Relaxed structures: I-4 Zr3Te(100) on F-43m BeSe(100)

2 cells of Zr3Te(100) on 10 of BeSe(100), with [010] along [02-1]; the film is strained by +2.0% and +1.4% in the plane and −1.6% along its normal. The learned potential PET-MAD placed the film on the substrate, for up to three pairs of terminations. DFT then relaxed up to 6 Å on each side of the interface, with the rest of the substrate held and the rest of the film rigid, and the same atoms of each slab alone.

The interface (70 Be, 70 Se, 24 Te and 72 Zr atoms), relaxed in r2SCAN+rVV10:
236
Lattice="-3.6455 10.9365 0 -10.9365 -3.6455 0 0 0 48" pbc="T T F"
Be -9.101 -1.821 7.406
Be -12.747 1.825 7.406
Be -5.456 1.825 7.406
Be -9.101 5.47 7.406
Be -5.456 9.116 7.406
Se -5.467 -0.166 7.481
Se -9.114 0.169 7.481
Se -1.823 0.169 7.481
Se -9.112 3.479 7.481
Se -1.821 3.479 7.481
Se -12.759 3.814 7.481
Se -5.468 3.814 7.481
Se -12.758 7.125 7.481
Se -5.467 7.125 7.481
Se -9.114 7.46 7.481
Be -10.935 -3.645 8.817
Be -10.936 -0.004 8.819
Be -7.29 0 8.817
Be -3.645 -0.004 8.819
Be -10.935 3.646 8.817
Be -7.29 3.641 8.819
Be -3.644 3.646 8.817
Be -10.936 7.287 8.819
Be -7.29 7.291 8.817
Be -3.645 7.287 8.819
Se -10.93 -1.826 10.126
Se -7.296 -1.824 10.123
Se -10.942 1.822 10.123
Se -7.284 1.82 10.126
Se -3.651 1.822 10.123
Se -10.93 5.465 10.126
Se -7.296 5.467 10.123
Se -3.639 5.465 10.126
Se -7.284 9.111 10.126
Se -3.651 9.113 10.123
Be -9.113 -1.823 11.412
Be -5.468 -1.822 11.402
Be -9.114 1.823 11.402
Be -5.468 1.823 11.412
Be -1.823 1.823 11.402
Be -12.759 5.469 11.402
Be -9.113 5.468 11.412
Be -5.468 5.469 11.402
Be -1.822 5.468 11.412
Be -5.468 9.114 11.412
Se -9.114 0 12.686
Se -5.468 0 12.686
Se -1.823 0 12.686
Se -12.759 3.646 12.686
Se -9.114 3.645 12.686
Se -5.468 3.646 12.686
Se -1.823 3.646 12.686
Se -12.759 7.291 12.686
Se -9.114 7.291 12.686
Se -5.468 7.291 12.686
Be -10.937 0 13.975
Be -7.291 0 13.975
Be -3.646 0 13.975
Be 0 0 13.975
Be -10.937 3.646 13.975
Be -7.291 3.646 13.975
Be -3.646 3.646 13.975
Be -10.937 7.291 13.975
Be -7.291 7.291 13.975
Be -3.646 7.291 13.975
Se -10.937 -1.823 15.264
Se -7.291 -1.823 15.264
Se -10.937 1.823 15.264
Se -7.291 1.823 15.264
Se -3.646 1.823 15.264
Se -10.937 5.468 15.264
Se -7.291 5.468 15.264
Se -3.646 5.468 15.264
Se -7.291 9.114 15.264
Se -3.646 9.114 15.264
Be -9.114 -1.823 16.553
Be -5.468 -1.823 16.553
Be -9.114 1.823 16.553
Be -5.468 1.823 16.553
Be -1.823 1.823 16.553
Be -12.759 5.468 16.553
Be -9.114 5.468 16.553
Be -5.468 5.468 16.553
Be -1.823 5.468 16.553
Be -5.468 9.114 16.553
Se -9.114 0 17.841
Se -5.468 0 17.841
Se -1.823 0 17.841
Se -12.759 3.646 17.841
Se -9.114 3.645 17.841
Se -5.468 3.646 17.841
Se -1.823 3.646 17.841
Se -12.759 7.291 17.841
Se -9.114 7.291 17.841
Se -5.468 7.291 17.841
Be -10.93 -0.028 19.127
Be -7.3 0.029 19.115
Be -3.649 0.047 19.133
Be -10.928 3.579 19.101
Be -7.295 3.656 19.124
Be -3.652 3.666 19.144
Be -10.939 7.312 19.117
Be -7.294 7.332 19.114
Be -3.649 7.278 19.125
Be -3.651 10.928 19.138
Se -10.936 5.412 20.303
Se -10.94 -1.827 20.432
Se -7.345 -1.759 20.403
Se -7.31 1.832 20.435
Se -7.265 5.506 20.354
Se -3.632 5.487 20.447
Se -3.7 9.084 20.41
Se -7.293 9.171 20.408
Se -10.895 1.758 20.45
Se -3.69 1.867 20.452
Be -12.749 5.431 21.541
Be -9.11 5.448 21.54
Be -5.489 -1.628 21.624
Be -12.723 1.744 21.709
Be -1.837 1.837 21.698
Be -5.488 5.583 21.715
Be -9.142 -1.854 21.768
Be -9.086 1.695 21.791
Be -5.538 1.954 21.768
Be -5.518 9.147 21.771
Se -9.315 7.364 22.646
Se -12.539 3.611 22.939
Se -9 3.646 22.888
Se -12.777 7.125 22.855
Se -1.814 0.064 22.999
Se -1.847 3.598 23.05
Se -5.553 0.144 23.06
Se -5.515 3.848 23.058
Se -5.629 7.365 23.084
Se -9.095 -0.15 23.318
Be -3.685 0.642 24.125
Be -10.968 6.915 24.143
Be -11.06 -0.54 24.34
Be -7.454 4.139 24.407
Be -2.362 6.276 24.737
Zr -13.737 5.296 24.849
Zr -8.237 6.879 24.93
Zr -10.579 4.109 24.998
Zr -5.016 5.741 25.098
Zr -6.971 -1.182 25.221
Te -7.534 9.516 25.622
Zr -1.462 0.463 25.675
Zr -2.767 3.367 25.706
Te -9.339 -3.018 25.986
Te -11.311 1.532 26.066
Zr -8.34 1.61 26.18
Te -5.797 3.111 26.263
Zr -10.737 6.3 26.816
Zr -5.323 8.125 26.868
Zr -7.846 5.002 27.11
Zr -2.472 6.964 27.16
Zr -4.676 0.785 27.273
Zr -10.349 -0.836 27.364
Zr -8.918 8.388 27.969
Te -7.356 -0.305 28.066
Zr -3.521 10.18 28.072
Te -2.009 1.723 28.187
Zr -10.099 3.069 28.245
Zr -4.639 4.886 28.271
Zr -12.386 0.82 28.991
Zr -6.891 2.506 29.007
Te -12.106 5.118 29.11
Te -6.668 6.938 29.107
Zr -8.348 -2.737 29.267
Zr -2.825 -0.877 29.326
Zr -9.329 5.805 29.857
Zr -3.874 7.616 29.871
Zr -9.566 0.483 30.244
Zr -4.098 2.306 30.244
Zr -11.165 -2.318 30.493
Zr -5.697 -0.496 30.493
Te -8.862 3.202 31.064
Te -3.394 5.025 31.064
Zr -11.843 3.039 31.165
Zr -6.374 4.861 31.165
Zr -12.896 6.188 31.651
Zr -7.428 8.011 31.651
Te -10.401 7.832 31.754
Te -4.933 9.655 31.754
Zr -11.911 -0.061 32.325
Zr -6.442 1.762 32.325
Zr -8.946 -1.336 32.576
Zr -3.478 0.486 32.576
Zr -9.322 5.405 32.995
Zr -3.853 7.228 32.995
Zr -9.913 1.981 33.513
Zr -4.445 3.804 33.513
Zr -11.048 -3.266 33.83
Zr -5.58 -1.444 33.83
Te -11.992 4.327 33.772
Te -6.524 6.15 33.772
Te -7.66 0.519 34.644
Te -2.192 2.341 34.644
Zr -11.484 7.148 34.579
Zr -6.016 8.97 34.579
Zr -7.429 3.62 34.901
Zr -1.961 5.443 34.901
Zr -10.333 -0.585 35.418
Zr -4.865 1.238 35.418
Zr -8.67 6.86 35.792
Zr -3.202 8.683 35.792
Zr -10.249 4.05 36.05
Zr -4.781 5.873 36.05
Te -9.793 -3.169 36.599
Te -4.325 -1.347 36.599
Zr -7.3 -1.527 36.818
Zr -1.832 0.295 36.818
Te -11.267 1.461 37.333
Zr -8.249 1.595 37.317
Te -5.799 3.283 37.333
Zr -2.781 3.418 37.317
Zr -11.119 6.251 37.91
Zr -5.651 8.073 37.91
Zr -8.003 5.081 38.08
Zr -2.535 6.904 38.08
Zr -10.062 -0.941 38.547
Zr -4.593 0.882 38.547
Zr -8.903 8.347 39.042
Zr -3.435 10.17 39.042
Zr -10.107 3.209 39.285
Zr -4.638 5.031 39.285
Te -7.221 -0.23 39.587
Te -1.752 1.592 39.587
Zr -7.141 2.818 39.936
Zr -1.672 4.641 39.936
Zr -11.694 7.9 40.279
Zr -6.226 9.723 40.279
Te -12.287 4.912 40.461
Te -6.819 6.735 40.461
Zr -9.604 5.896 40.684
Zr -4.136 7.718 40.684

The strained slab of I-4 Zr3Te(100) alone (24 Te and 72 Zr atoms), relaxed in r2SCAN+rVV10:
96
Lattice="-3.6455 10.9365 0 -10.9365 -3.6455 0 0 0 28.8" pbc="T T F"
Zr -8.706 7.027 6.58
Zr -3.245 8.849 6.579
Te -10.004 -2.909 6.715
Te -4.538 -1.083 6.714
Zr -10.668 4.103 6.849
Zr -5.211 5.925 6.849
Zr -7.467 -1.533 7.225
Zr -1.999 0.289 7.224
Te -11.472 1.361 7.548
Te -6.003 3.181 7.546
Zr -8.525 1.669 7.851
Zr -3.056 3.491 7.853
Zr -11.261 6.514 8.241
Zr -5.798 8.339 8.241
Zr -8.065 5.187 8.613
Zr -2.6 7.011 8.611
Zr -10.255 -0.941 8.913
Zr -4.786 0.881 8.914
Zr -9.037 8.485 9.386
Zr -3.569 10.307 9.385
Te -7.469 -0.195 9.744
Te -2 1.627 9.744
Zr -10.302 3.144 9.768
Zr -4.835 4.966 9.767
Zr -7.013 2.619 10.529
Zr -1.545 4.442 10.529
Te -12.29 5.192 10.626
Te -6.821 7.015 10.627
Zr -8.413 -2.673 10.88
Zr -2.945 -0.85 10.881
Zr -9.478 5.868 11.387
Zr -4.009 7.69 11.386
Zr -9.654 0.545 11.789
Zr -4.186 2.368 11.789
Zr -11.254 -2.257 12.038
Zr -5.785 -0.434 12.038
Te -8.95 3.264 12.609
Te -3.482 5.086 12.609
Zr -11.931 3.1 12.71
Zr -6.463 4.923 12.71
Zr -12.984 6.25 13.197
Zr -7.516 8.073 13.197
Te -10.489 7.894 13.299
Te -5.021 9.716 13.299
Zr -11.999 0.001 13.87
Zr -6.53 1.824 13.87
Zr -9.035 -1.274 14.121
Zr -3.566 0.548 14.121
Zr -9.41 5.467 14.54
Zr -3.942 7.29 14.54
Zr -10.001 2.043 15.058
Zr -4.533 3.866 15.058
Te -12.08 4.389 15.316
Te -6.612 6.212 15.316
Zr -5.668 -1.382 15.375
Zr -0.2 0.441 15.375
Zr -11.572 7.209 16.123
Zr -6.104 9.032 16.123
Te -7.748 0.58 16.189
Te -2.28 2.403 16.189
Zr -7.517 3.682 16.446
Zr -2.049 5.504 16.446
Zr -10.422 -0.523 16.962
Zr -4.953 1.3 16.962
Zr -8.758 6.922 17.337
Zr -3.29 8.745 17.337
Zr -10.337 4.112 17.595
Zr -4.869 5.935 17.595
Te -9.881 -3.107 18.144
Te -4.413 -1.285 18.144
Zr -7.388 -1.466 18.363
Zr -1.92 0.357 18.363
Te -11.355 1.522 18.878
Zr -8.337 1.657 18.862
Te -5.887 3.345 18.878
Zr -2.869 3.479 18.862
Zr -11.208 6.312 19.455
Zr -5.739 8.135 19.455
Zr -8.091 5.143 19.625
Zr -2.623 6.966 19.625
Zr -10.15 -0.879 20.093
Zr -4.682 0.943 20.093
Zr -8.992 8.409 20.587
Zr -3.523 10.232 20.587
Zr -10.195 3.27 20.83
Zr -4.726 5.093 20.83
Te -7.309 -0.169 21.132
Te -1.84 1.654 21.132
Zr -7.229 2.88 21.481
Zr -1.76 4.703 21.481
Zr -11.783 7.962 21.824
Zr -6.314 9.784 21.824
Te -12.375 4.974 22.006
Te -6.907 6.797 22.006
Zr -9.692 5.957 22.229
Zr -4.224 7.78 22.229

The interface (70 Be, 70 Se, 24 Te and 72 Zr atoms), relaxed in r2SCAN+rVV10:
236
Lattice="-3.6455 10.9365 0 -10.9365 -3.6455 0 0 0 48" pbc="T T F"
Be -9.101 -1.821 7.361
Se -5.467 -0.166 7.436
Se -9.114 0.169 7.436
Se -1.823 0.169 7.436
Be -12.747 1.825 7.361
Be -5.456 1.825 7.361
Se -9.112 3.479 7.436
Se -1.821 3.479 7.436
Se -12.759 3.814 7.436
Se -5.468 3.814 7.436
Be -9.101 5.47 7.361
Se -12.758 7.125 7.436
Se -5.467 7.125 7.436
Se -9.114 7.46 7.436
Be -5.456 9.116 7.361
Be -10.935 -3.645 8.772
Be -10.936 -0.004 8.775
Be -7.29 0 8.772
Be -3.645 -0.004 8.775
Be -10.935 3.646 8.772
Be -7.29 3.641 8.775
Be -3.644 3.646 8.772
Be -10.936 7.287 8.775
Be -7.29 7.291 8.772
Be -3.645 7.287 8.775
Se -10.93 -1.826 10.082
Se -7.296 -1.824 10.078
Se -10.942 1.822 10.078
Se -7.284 1.82 10.082
Se -3.651 1.822 10.078
Se -10.93 5.465 10.082
Se -7.296 5.467 10.078
Se -3.639 5.465 10.082
Se -7.284 9.111 10.082
Se -3.651 9.113 10.078
Be -9.113 -1.823 11.367
Be -5.468 -1.822 11.357
Be -9.114 1.823 11.357
Be -5.468 1.823 11.367
Be -1.823 1.823 11.357
Be -12.759 5.469 11.357
Be -9.113 5.468 11.367
Be -5.468 5.469 11.357
Be -1.822 5.468 11.367
Be -5.468 9.114 11.367
Se -9.114 0 12.641
Se -5.468 0 12.641
Se -1.823 0 12.641
Se -12.759 3.646 12.641
Se -9.114 3.645 12.641
Se -5.468 3.646 12.641
Se -1.823 3.646 12.641
Se -12.759 7.291 12.641
Se -9.114 7.291 12.641
Se -5.468 7.291 12.641
Be -10.937 0 13.93
Be -7.291 0 13.93
Be -3.646 0 13.93
Be 0 0 13.93
Be -10.937 3.646 13.93
Be -7.291 3.646 13.93
Be -3.646 3.646 13.93
Be -10.937 7.291 13.93
Be -7.291 7.291 13.93
Be -3.646 7.291 13.93
Se -10.937 -1.823 15.219
Se -7.291 -1.823 15.219
Se -10.937 1.823 15.219
Se -7.291 1.823 15.219
Se -3.646 1.823 15.219
Se -10.937 5.468 15.219
Se -7.291 5.468 15.219
Se -3.646 5.468 15.219
Se -7.291 9.114 15.219
Se -3.646 9.114 15.219
Be -9.114 -1.823 16.508
Be -5.468 -1.823 16.508
Be -9.114 1.823 16.508
Be -5.468 1.823 16.508
Be -1.823 1.823 16.508
Be -12.759 5.468 16.508
Be -9.114 5.468 16.508
Be -5.468 5.468 16.508
Be -1.823 5.468 16.508
Be -5.468 9.114 16.508
Se -9.114 0 17.797
Se -5.468 0 17.797
Se -1.823 0 17.797
Se -12.759 3.646 17.797
Se -9.114 3.645 17.797
Se -5.468 3.646 17.797
Se -1.823 3.646 17.797
Se -12.759 7.291 17.797
Se -9.114 7.291 17.797
Se -5.468 7.291 17.797
Be -10.914 7.32 19.049
Be -10.94 -0.012 19.085
Be -7.282 0.035 19.093
Be -3.637 0.007 19.099
Be -0.031 0.037 19.064
Be -10.914 3.606 19.061
Be -7.301 3.636 19.106
Be -3.658 3.623 19.096
Be -7.291 7.293 19.099
Be -3.661 7.265 19.065
Se -7.191 -1.804 20.322
Se -10.893 5.457 20.285
Se -3.742 5.454 20.35
Se -3.676 9.138 20.303
Se -11.014 -1.824 20.386
Se -10.898 1.804 20.377
Se -7.324 1.848 20.436
Se -3.649 1.798 20.408
Se -7.288 5.465 20.419
Se -7.271 9.121 20.423
Be -9.07 -1.871 21.444
Be -12.742 5.485 21.462
Be -1.867 5.473 21.497
Be -9.137 5.752 21.52
Be -5.427 8.801 21.551
Be -5.472 1.847 21.704
Be -5.423 -1.772 21.774
Be -9.136 1.768 21.796
Be -1.901 1.882 21.811
Be -5.518 5.484 21.818
Se -12.783 3.684 22.589
Se -12.686 7.277 22.642
Se -9.061 -0.218 22.878
Se -2.014 3.811 22.946
Se -5.482 0.078 23.02
Se -5.447 3.618 23.046
Se -9 7.243 23.043
Se -5.481 7.367 23.138
Se -1.912 0.388 23.594
Se -9.097 3.269 23.562
Be -11.076 -0.396 23.702
Be -3.483 7.098 24.003
Be -10.908 7.688 23.984
Be -6.956 2.73 24.441
Be -3.938 0.95 24.565
Zr -11.599 2.949 24.849
Zr -9.657 -2.384 24.88
Zr -7.336 -0.183 25.173
Zr -9.352 5.453 25.287
Zr -3.643 4.101 25.358
Zr -5.318 9.384 25.55
Te -12.306 5.671 25.587
Te -10.505 0.405 25.828
Zr -1.477 1.728 26.137
Te -4.738 -1.085 26.212
Te -6.528 4.66 26.218
Zr -8.788 2.573 26.524
Zr -3.088 7.15 26.574
Zr -10.809 7.95 26.681
Zr -5.487 1.824 26.903
Zr -7.298 7.329 27.139
Zr -14.103 6.984 27.59
Zr -12.305 1.494 27.73
Zr -9.103 -0.986 27.848
Zr -10.944 4.517 27.858
Te -3.113 2.881 28.275
Zr -2.867 -0.082 28.38
Te -4.905 8.396 28.392
Zr -4.732 5.409 28.469
Zr -5.989 -1.006 28.875
Zr -7.853 4.428 28.861
Te -7.656 1.459 29.025
Te -9.507 6.931 29.084
Zr -11.418 -1.737 29.622
Zr -13.219 3.725 29.685
Zr -10.375 2.113 29.916
Zr -12.249 7.59 29.924
Zr -5.105 2.023 30.285
Zr -6.928 7.491 30.285
Zr -2.721 4.55 30.804
Zr -4.543 10.018 30.804
Te -4.022 -0.662 31.062
Zr -8.317 -0.507 31.121
Te -5.845 4.806 31.062
Zr -10.14 4.962 31.121
Te -11.135 -0.02 31.934
Zr -7.796 2.707 31.869
Te -12.958 5.448 31.934
Zr -9.619 8.175 31.869
Zr -2.541 1.58 32.192
Zr -4.364 7.048 32.192
Zr -10.034 -2.688 32.708
Zr -11.857 2.781 32.708
Zr -5.871 0.615 33.126
Zr -7.694 6.083 33.126
Zr -4.589 3.575 33.375
Zr -6.412 9.043 33.375
Te -7.624 -1.579 33.947
Te -9.446 3.889 33.947
Zr -9.281 0.903 34.048
Zr -11.104 6.371 34.048
Zr -1.496 3.501 34.534
Zr -3.319 8.97 34.534
Te -1.314 0.519 34.637
Te -3.137 5.987 34.637
Zr -6.843 2.817 35.208
Zr -8.665 8.285 35.208
Zr -4.043 1.211 35.459
Zr -5.866 6.679 35.459
Zr -9.637 -2.543 35.826
Zr -11.459 2.925 35.826
Zr -7.298 -0.027 36.377
Zr -9.121 5.442 36.377
Te -10.361 0.256 36.609
Te -12.184 5.724 36.609
Zr -3.822 4.064 36.699
Zr -5.645 9.532 36.699
Te -4.814 -0.921 37.525
Zr -1.435 1.874 37.463
Te -6.637 4.548 37.525
Zr -3.258 7.342 37.463
Zr -8.907 2.459 37.871
Zr -10.73 7.927 37.871
Zr -5.583 1.842 38.352
Zr -7.406 7.31 38.352
Zr -12.185 1.515 38.65
Zr -14.008 6.983 38.65
Zr -9.161 -0.828 38.991
Zr -10.984 4.64 38.991
Zr -2.895 0.142 39.392
Zr -4.718 5.61 39.392
Te -3.231 3.077 39.644
Te -5.054 8.545 39.644
Zr -6.158 -1.08 40.034
Zr -7.981 4.388 40.034
Zr -11.484 -1.539 40.432
Zr -13.306 3.929 40.432
Te -7.534 1.477 40.55
Te -9.356 6.946 40.55
Zr -10.352 2.168 40.676
Zr -12.175 7.636 40.676

The strained slab of I-4 Zr3Te(100) alone (24 Te and 72 Zr atoms), relaxed in r2SCAN+rVV10:
96
Lattice="-3.6455 10.9365 0 -10.9365 -3.6455 0 0 0 28.8" pbc="T T F"
Zr -9.655 -2.492 6.635
Zr -11.476 2.977 6.634
Te -10.476 0.246 6.814
Te -12.298 5.715 6.814
Zr -7.451 -0.265 7.153
Zr -9.273 5.204 7.154
Zr -3.535 4.342 7.306
Zr -5.359 9.812 7.306
Te -4.703 -1.132 7.694
Te -6.526 4.336 7.694
Zr -1.332 1.763 7.971
Zr -3.153 7.231 7.972
Zr -8.965 2.404 8.194
Zr -10.789 7.872 8.194
Zr -5.414 1.688 8.627
Zr -7.239 7.155 8.627
Zr -12.198 1.447 9.208
Zr -14.021 6.915 9.208
Zr -9.27 -0.935 9.372
Zr -11.093 4.533 9.372
Te -3.099 2.929 9.931
Te -4.923 8.397 9.93
Zr -2.908 -0.068 9.972
Zr -4.73 5.4 9.972
Zr -6.031 -1.082 10.41
Zr -7.853 4.387 10.41
Te -7.663 1.403 10.592
Te -9.486 6.871 10.592
Zr -11.421 -1.741 11.211
Zr -13.244 3.728 11.21
Zr -10.385 2.109 11.473
Zr -12.208 7.577 11.473
Zr -5.124 2.024 11.836
Zr -6.947 7.492 11.836
Zr -2.739 4.551 12.354
Zr -4.562 10.02 12.354
Te -4.041 -0.661 12.613
Te -5.864 4.807 12.613
Zr -8.336 -0.506 12.671
Zr -10.159 4.963 12.671
Zr -7.815 2.708 13.42
Zr -9.638 8.177 13.42
Te -11.154 -0.019 13.485
Te -12.977 5.449 13.485
Zr -2.56 1.581 13.742
Zr -4.382 7.049 13.742
Zr -10.053 -2.687 14.259
Zr -11.875 2.782 14.259
Zr -5.89 0.616 14.677
Zr -7.713 6.084 14.677
Zr -4.608 3.576 14.926
Zr -6.431 9.044 14.926
Te -7.642 -1.579 15.497
Te -9.465 3.89 15.497
Zr -9.3 0.904 15.599
Zr -11.123 6.372 15.599
Zr -1.515 3.502 16.085
Zr -3.338 8.97 16.085
Te -1.333 0.52 16.188
Te -3.156 5.988 16.188
Zr -6.861 2.818 16.759
Zr -8.684 8.286 16.759
Zr -4.062 1.212 17.01
Zr -5.885 6.68 17.01
Zr -9.655 -2.542 17.377
Zr -11.478 2.926 17.377
Zr -7.317 -0.026 17.927
Zr -9.14 5.443 17.927
Te -10.38 0.257 18.16
Zr -3.841 4.065 18.25
Te -12.202 5.725 18.16
Zr -5.664 9.533 18.25
Zr -1.454 1.875 19.013
Zr -3.276 7.343 19.013
Te -4.833 -0.92 19.075
Te -6.656 4.549 19.075
Zr -8.925 2.46 19.422
Zr -10.748 7.928 19.422
Zr -5.602 1.843 19.903
Zr -7.425 7.311 19.903
Zr -12.204 1.516 20.201
Zr -14.027 6.984 20.201
Zr -9.18 -0.827 20.541
Zr -11.003 4.641 20.541
Zr -2.914 0.142 20.942
Zr -4.737 5.611 20.942
Te -3.25 3.078 21.195
Te -5.072 8.546 21.195
Zr -6.177 -1.079 21.585
Zr -8 4.389 21.585
Zr -11.502 -1.538 21.983
Zr -13.325 3.93 21.983
Te -7.552 1.478 22.101
Te -9.375 6.947 22.101
Zr -10.371 2.169 22.227
Zr -12.194 7.637 22.227

The interface (70 Be, 70 Se, 24 Te and 72 Zr atoms), relaxed in r2SCAN+rVV10:
236
Lattice="-3.6455 10.9365 0 -10.9365 -3.6455 0 0 0 48" pbc="T T F"
Se -5.472 -0.001 6.582
Se -9.117 3.645 6.582
Se -1.826 3.645 6.582
Se -12.763 7.29 6.582
Se -5.472 7.29 6.582
Be -11.416 -0.001 8.132
Be -6.823 -0.001 8.13
Be -4.125 -0.001 8.132
Be -10.468 3.644 8.13
Be -7.77 3.645 8.132
Be -3.177 3.644 8.13
Be -14.114 7.29 8.13
Be -11.416 7.29 8.132
Be -6.823 7.29 8.13
Be -4.125 7.29 8.132
Se -10.936 -1.824 9.287
Se -7.295 -1.823 9.288
Se -10.94 1.822 9.288
Se -7.291 1.821 9.287
Se -3.649 1.822 9.288
Se -10.936 5.466 9.287
Se -7.295 5.468 9.288
Se -3.645 5.466 9.287
Se -7.291 9.112 9.287
Se -3.649 9.113 9.288
Be -9.116 -1.798 10.588
Be -12.761 1.847 10.588
Be -9.115 1.795 10.584
Be -5.47 1.847 10.588
Be -1.824 1.795 10.584
Be -12.761 5.441 10.584
Be -5.47 5.441 10.584
Be -9.116 5.493 10.588
Be -9.115 9.086 10.584
Be -5.47 9.138 10.588
Se -9.113 0 11.878
Se -5.468 -0.004 11.855
Se -1.822 0 11.878
Se -12.758 3.645 11.878
Se -9.113 3.642 11.855
Se -5.468 3.645 11.878
Se -1.822 3.642 11.855
Se -12.758 7.287 11.855
Se -9.113 7.291 11.878
Se -5.468 7.287 11.855
Be -10.937 0 13.146
Be -7.291 0 13.146
Be -3.646 0 13.146
Be 0 0 13.146
Be -10.937 3.646 13.146
Be -7.291 3.646 13.146
Be -3.646 3.646 13.146
Be -10.937 7.291 13.146
Be -7.291 7.291 13.146
Be -3.646 7.291 13.146
Se -10.937 -1.823 14.434
Se -7.291 -1.823 14.434
Se -10.937 1.823 14.434
Se -7.291 1.823 14.434
Se -3.646 1.823 14.434
Se -10.937 5.468 14.434
Se -7.291 5.468 14.434
Se -3.646 5.468 14.434
Se -7.291 9.114 14.434
Se -3.646 9.114 14.434
Be -9.114 -1.823 15.723
Be -5.468 -1.823 15.723
Be -9.114 1.823 15.723
Be -5.468 1.823 15.723
Be -1.823 1.823 15.723
Be -12.759 5.468 15.723
Be -9.114 5.468 15.723
Be -5.468 5.468 15.723
Be -1.823 5.468 15.723
Be -5.468 9.114 15.723
Se -9.114 0 17.012
Se -5.468 0 17.012
Se -1.823 0 17.012
Se -12.759 3.646 17.012
Se -9.114 3.645 17.012
Se -5.468 3.646 17.012
Se -1.823 3.646 17.012
Se -12.759 7.291 17.012
Se -9.114 7.291 17.012
Se -5.468 7.291 17.012
Be -10.937 0 18.301
Be -7.291 0 18.301
Be -3.646 0 18.301
Be 0 0 18.301
Be -10.937 3.646 18.301
Be -7.291 3.646 18.301
Be -3.646 3.646 18.301
Be -10.937 7.291 18.301
Be -7.291 7.291 18.301
Be -3.646 7.291 18.301
Se -10.964 -1.804 19.529
Se -7.346 -1.824 19.549
Se -7.269 9.114 19.505
Se -7.357 1.821 19.594
Se -3.674 1.832 19.581
Se -10.871 5.453 19.613
Se -7.232 5.46 19.607
Se -3.622 5.493 19.641
Se -3.605 9.102 19.561
Se -10.943 1.832 19.68
Be -5.46 -1.799 20.7
Be -9.207 -1.82 20.834
Be -5.544 1.798 20.832
Be -1.808 1.873 20.826
Be -5.46 9.139 20.785
Be -12.711 5.452 20.864
Be -9.01 5.458 20.892
Be -5.43 5.507 20.943
Be -9.118 1.758 20.986
Be -12.772 1.886 21.01
Se -5.569 -0.073 22.017
Se -1.805 0.024 22.007
Se -9.07 7.372 22.035
Se -12.814 7.301 22.067
Se -5.392 3.591 22.177
Se -1.889 3.634 22.229
Se -5.43 7.416 22.207
Se -9.197 -0.135 22.299
Se -12.744 3.771 22.335
Se -8.975 3.613 22.361
Be -3.695 0.328 23.127
Be -7.287 8.004 23.087
Be -10.996 7.703 23.232
Be -7.293 -0.917 23.317
Be -10.856 4.186 23.324
Be -3.659 10.412 23.277
Be -3.645 2.759 23.449
Be -7.052 3.57 23.511
Be -11.114 -0.11 23.577
Be -3.77 7.987 23.842
Se -10.64 5.934 24.569
Se -3.82 5.858 24.673
Se -7.264 9.509 24.708
Se -1.369 1.786 25.03
Se -6.987 0.176 25.16
Zr -4.214 1.172 25.576
Te -11.028 1.573 25.578
Zr -9.947 8.433 25.592
Zr -9.675 -1.205 25.698
Te -6.048 3.525 25.801
Zr -4.589 10.096 25.754
Zr -2.869 3.981 26.359
Zr -8.314 2.053 26.748
Zr -4.638 7.118 26.766
Te -13.164 5.143 26.91
Te -7.655 6.894 26.882
Zr -10.214 5.276 27.083
Zr -7.267 -0.56 27.736
Zr -1.732 1.391 27.689
Zr -7.124 9.69 27.72
Zr -12.628 7.864 27.849
Zr -12.59 2.571 28.172
Zr -7.251 4.438 28.304
Zr -10.279 0.161 28.425
Zr -4.78 2.042 28.497
Te -4.325 5.058 28.834
Te -9.803 3.178 29.002
Zr -9.623 7.575 29.008
Zr -4.213 9.392 29.018
Zr -6.421 7.067 29.745
Zr -11.931 5.174 29.804
Te -10.945 -2.329 29.905
Te -5.447 -0.514 29.866
Zr -2.129 3.611 30.041
Zr -7.548 1.773 30.07
Zr -8.158 -1.608 30.623
Zr -2.694 0.217 30.583
Zr -8.532 5.129 31.027
Zr -3.064 6.952 31.027
Zr -11.04 2.024 31.276
Zr -5.572 3.847 31.276
Te -10.727 6.882 31.847
Te -5.258 8.704 31.847
Zr -13.713 6.716 31.949
Zr -8.244 8.539 31.949
Zr -11.114 -1.068 32.435
Zr -5.646 0.754 32.435
Te -8.628 0.572 32.538
Te -3.16 2.395 32.538
Zr -11.799 4.278 33.109
Zr -6.33 6.101 33.109
Zr -7.936 3.302 33.36
Zr -2.468 5.124 33.36
Zr -8.036 -2.017 33.778
Zr -2.567 -0.194 33.778
Zr -9.154 6.536 34.297
Zr -3.686 8.358 34.297
Te -10.721 -3.099 34.555
Te -5.252 -1.276 34.555
Zr -10.565 1.196 34.614
Zr -5.097 3.019 34.614
Zr -7.351 0.675 35.362
Zr -1.883 2.497 35.362
Te -10.078 4.014 35.427
Te -4.61 5.837 35.427
Zr -12.124 6.356 35.685
Zr -6.656 8.179 35.685
Zr -12.746 2.912 36.201
Zr -7.278 4.735 36.201
Zr -9.43 -1.244 36.576
Zr -3.962 0.579 36.576
Zr -10.126 8.392 36.834
Zr -4.658 10.215 36.834
Te -11.628 0.52 37.383
Te -6.16 2.343 37.383
Zr -9.139 2.161 37.601
Zr -3.671 3.983 37.601
Te -13.226 5.109 38.117
Zr -10.253 5.228 38.1
Te -7.758 6.931 38.117
Zr -4.785 7.051 38.1
Zr -7.105 -0.262 38.694
Zr -1.636 1.561 38.694
Zr -12.541 7.87 38.864
Zr -7.073 9.692 38.864
Zr -12.75 2.464 39.331
Zr -7.281 4.287 39.331
Zr -10.136 0.086 39.826
Zr -4.667 1.909 39.826
Zr -9.735 7.634 40.069
Zr -4.267 9.456 40.069
Te -9.981 3.151 40.37
Te -4.512 4.973 40.37
Zr -11.874 5.542 40.72
Zr -6.406 7.364 40.72
Zr -7.634 1.403 41.063
Zr -2.166 3.226 41.063
Te -10.836 -2.454 41.245
Te -5.368 -0.632 41.245
Zr -8.104 -1.455 41.468
Zr -2.636 0.368 41.468
